Relaxed crystal structures

FeIr10B3 (Fm-3m), relaxed in r2SCAN:
{"group": "Fm-3m", "cell": {"a": 11.317}, "sites": [["Fe", "8c", 0.25, 0.25, 0.25], ["Ir", "32f", 0.3796, 0.3796, 0.3796], ["Ir", "48h", 0, 0.165, 0.165], ["B", "24e", 0.2778, 0, 0]]}

FeRh10B3 (Fm-3m), relaxed in r2SCAN:
{"group": "Fm-3m", "cell": {"a": 11.207}, "sites": [["Fe", "8c", 0.25, 0.25, 0.25], ["Rh", "32f", 0.3797, 0.3797, 0.3797], ["Rh", "48h", 0, 0.1661, 0.1661], ["B", "24e", 0.279, 0, 0]]}

Co10RuB3 (Fm-3m), relaxed in r2SCAN:
{"group": "Fm-3m", "cell": {"a": 10.366}, "sites": [["Ru", "8c", 0.25, 0.25, 0.25], ["Co", "32f", 0.382, 0.382, 0.382], ["Co", "48h", 0, 0.1701, 0.1701], ["B", "24e", 0.2747, 0, 0]]}

Co10OsB3 (Fm-3m), relaxed in r2SCAN:
{"group": "Fm-3m", "cell": {"a": 10.358}, "sites": [["Os", "8c", 0.25, 0.25, 0.25], ["Co", "32f", 0.382, 0.382, 0.382], ["Co", "48h", 0, 0.1704, 0.1704], ["B", "24e", 0.2744, 0, 0]]}

FePd10B3 (Fm-3m), relaxed in r2SCAN:
{"group": "Fm-3m", "cell": {"a": 11.416}, "sites": [["Fe", "8c", 0.25, 0.25, 0.25], ["Pd", "32f", 0.3803, 0.3803, 0.3803], ["Pd", "48h", 0, 0.1668, 0.1668], ["B", "24e", 0.2702, 0, 0]]}
